Relaxed structures from a DFT study of the step N2H4 → NHNH2* + H* (N2H4 dissociates at a bond to H) on bare Ru(0001)

They can include metastable forms, forms that only their symmetry keeps from distorting, and reference structures, such as a clean host or a free molecule. Many lattices were held, and may come from another functional. Learned potentials proposed many of the starting structures, and made any amorphous part.

A slab (4 H, 2 N and 64 Ru atoms), relaxed in r2SCAN+rVV10 with the first 32 atoms held:
70
Lattice="10.788 0 0 -5.394 9.3427 0 0 0 19" pbc="T T F"
Ru 0 1.557 4.75
Ru 2.697 1.557 4.75
Ru 5.394 1.557 4.75
Ru 8.091 1.557 4.75
Ru -1.348 3.893 4.75
Ru 1.349 3.893 4.75
Ru 4.046 3.893 4.75
Ru 6.743 3.893 4.75
Ru -2.697 6.229 4.75
Ru 0 6.229 4.75
Ru 2.697 6.229 4.75
Ru 5.394 6.229 4.75
Ru -4.045 8.564 4.75
Ru -1.348 8.564 4.75
Ru 1.349 8.564 4.75
Ru 4.046 8.564 4.75
Ru 1.349 0.779 6.876
Ru 4.045 0.779 6.876
Ru 6.743 0.779 6.876
Ru 9.44 0.779 6.876
Ru 0 3.114 6.876
Ru 2.697 3.114 6.876
Ru 5.394 3.114 6.876
Ru 8.091 3.114 6.876
Ru -1.348 5.45 6.876
Ru 1.349 5.45 6.876
Ru 4.046 5.45 6.876
Ru 6.743 5.45 6.876
Ru -2.697 7.786 6.876
Ru 0 7.786 6.876
Ru 2.697 7.786 6.876
Ru 5.394 7.786 6.876
Ru 0.005 1.546 9.001
Ru 2.71 1.554 8.994
Ru 5.402 1.551 8.999
Ru 8.098 1.553 8.998
Ru -1.348 3.882 8.993
Ru 1.359 3.889 8.975
Ru 4.053 3.882 8.998
Ru 6.753 3.888 9.002
Ru -2.687 6.225 9.006
Ru 0.015 6.229 9
Ru 2.7 6.23 8.994
Ru 5.41 6.228 8.996
Ru -4.04 8.563 8.988
Ru -1.337 8.558 9.013
Ru 1.36 8.562 8.993
Ru 4.054 8.56 9.009
Ru 1.362 0.74 11.036
Ru 4.046 0.795 11.049
Ru 9.432 0.759 11.047
Ru 5.409 3.11 11.045
Ru 8.069 3.111 11.047
Ru 6.746 5.441 11.049
Ru 4.091 5.476 11.022
Ru 2.701 7.79 11.048
Ru 5.406 7.789 11.045
Ru 6.746 0.778 11.055
Ru -0.023 3.094 11.07
Ru 2.701 3.137 11.101
Ru -1.372 5.449 11.055
Ru 1.388 5.43 11.093
Ru -2.705 7.797 11.074
Ru 0.025 7.791 11.07
H -1.353 6.994 12.137
N 1.838 4.17 12.732
N 0.624 3.48 13.109
H 0.83 2.636 13.645
H -0.003 4.094 13.632
H 2.368 4.468 13.55

A slab (4 H, 2 N and 64 Ru atoms), relaxed in rev-vdW-DF2 with the first 32 atoms held:
70
Lattice="10.788 0 0 -5.394 9.3427 0 0 0 19" pbc="T T F"
Ru 0 1.557 4.75
Ru 2.697 1.557 4.75
Ru 5.394 1.557 4.75
Ru 8.091 1.557 4.75
Ru -1.348 3.893 4.75
Ru 1.349 3.893 4.75
Ru 4.046 3.893 4.75
Ru 6.743 3.893 4.75
Ru -2.697 6.229 4.75
Ru 0 6.229 4.75
Ru 2.697 6.229 4.75
Ru 5.394 6.229 4.75
Ru -4.045 8.564 4.75
Ru -1.348 8.564 4.75
Ru 1.349 8.564 4.75
Ru 4.046 8.564 4.75
Ru 1.349 0.779 6.876
Ru 4.045 0.779 6.876
Ru 6.743 0.779 6.876
Ru 9.44 0.779 6.876
Ru 0 3.114 6.876
Ru 2.697 3.114 6.876
Ru 5.394 3.114 6.876
Ru 8.091 3.114 6.876
Ru -1.348 5.45 6.876
Ru 1.349 5.45 6.876
Ru 4.046 5.45 6.876
Ru 6.743 5.45 6.876
Ru -2.697 7.786 6.876
Ru 0 7.786 6.876
Ru 2.697 7.786 6.876
Ru 5.394 7.786 6.876
Ru 0.005 1.546 9.006
Ru 2.708 1.555 9.001
Ru 5.401 1.552 9.005
Ru 8.097 1.553 9.003
Ru -1.35 3.884 8.999
Ru 1.358 3.89 8.982
Ru 4.051 3.884 9.004
Ru 6.751 3.889 9.007
Ru -2.689 6.225 9.01
Ru 0.012 6.229 9.005
Ru 2.699 6.23 9.001
Ru 5.406 6.228 9.002
Ru -4.041 8.565 8.994
Ru -1.339 8.56 9.018
Ru 1.358 8.563 9
Ru 4.051 8.561 9.015
Ru 4.09 5.476 11.041
Ru 1.361 0.743 11.054
Ru 4.046 0.793 11.065
Ru 6.746 0.779 11.071
Ru 9.432 0.761 11.063
Ru -0.025 3.095 11.084
Ru 2.7 3.135 11.116
Ru 5.407 3.11 11.062
Ru 8.07 3.111 11.063
Ru -1.371 5.447 11.07
Ru 1.384 5.43 11.108
Ru 6.744 5.442 11.065
Ru -2.707 7.798 11.087
Ru 0.024 7.791 11.084
Ru 2.699 7.79 11.066
Ru 5.404 7.789 11.061
H -1.353 6.994 12.168
N 1.837 4.17 12.748
N 0.618 3.477 13.124
H -0.019 4.095 13.65
H 2.374 4.474 13.573
H 0.824 2.621 13.662

A slab (4 H, 2 N and 64 Ru atoms), relaxed in PBEsol with the first 32 atoms held:
70
Lattice="10.788 0 0 -5.394 9.3427 0 0 0 19" pbc="T T F"
Ru 0 1.557 4.75
Ru 2.697 1.557 4.75
Ru 5.394 1.557 4.75
Ru 8.091 1.557 4.75
Ru -1.348 3.893 4.75
Ru 1.349 3.893 4.75
Ru 4.046 3.893 4.75
Ru 6.743 3.893 4.75
Ru -2.697 6.229 4.75
Ru 0 6.229 4.75
Ru 2.697 6.229 4.75
Ru 5.394 6.229 4.75
Ru -4.045 8.564 4.75
Ru -1.348 8.564 4.75
Ru 1.349 8.564 4.75
Ru 4.046 8.564 4.75
Ru 1.349 0.779 6.876
Ru 4.045 0.779 6.876
Ru 6.743 0.779 6.876
Ru 9.44 0.779 6.876
Ru 0 3.114 6.876
Ru 2.697 3.114 6.876
Ru 5.394 3.114 6.876
Ru 8.091 3.114 6.876
Ru -1.348 5.45 6.876
Ru 1.349 5.45 6.876
Ru 4.046 5.45 6.876
Ru 6.743 5.45 6.876
Ru -2.697 7.786 6.876
Ru 0 7.786 6.876
Ru 2.697 7.786 6.876
Ru 5.394 7.786 6.876
Ru 0.005 1.545 8.982
Ru 2.708 1.555 8.976
Ru 5.402 1.551 8.98
Ru 8.098 1.553 8.979
Ru -1.349 3.883 8.974
Ru 1.358 3.89 8.956
Ru 4.052 3.884 8.98
Ru 6.752 3.889 8.982
Ru -2.689 6.225 8.985
Ru 0.013 6.23 8.981
Ru 2.701 6.23 8.977
Ru 5.408 6.227 8.978
Ru -4.04 8.563 8.969
Ru -1.338 8.56 8.992
Ru 1.36 8.562 8.974
Ru 4.053 8.561 8.989
Ru 1.361 0.74 11.003
Ru 4.045 0.793 11.013
Ru 6.747 0.78 11.018
Ru 9.431 0.76 11.012
Ru -0.023 3.096 11.033
Ru 5.409 3.11 11.009
Ru 8.069 3.111 11.011
Ru 6.744 5.441 11.013
Ru -1.373 5.451 11.02
Ru 4.09 5.475 10.993
Ru -2.705 7.797 11.035
Ru 0.023 7.793 11.032
Ru 2.7 7.791 11.013
Ru 5.404 7.789 11.009
Ru 2.697 3.14 11.063
Ru 1.387 5.427 11.057
H -1.352 6.997 12.095
N 1.833 4.167 12.674
N 0.623 3.479 13.044
H 2.372 4.47 13.496
H 0.823 2.617 13.574
H -0.023 4.096 13.561
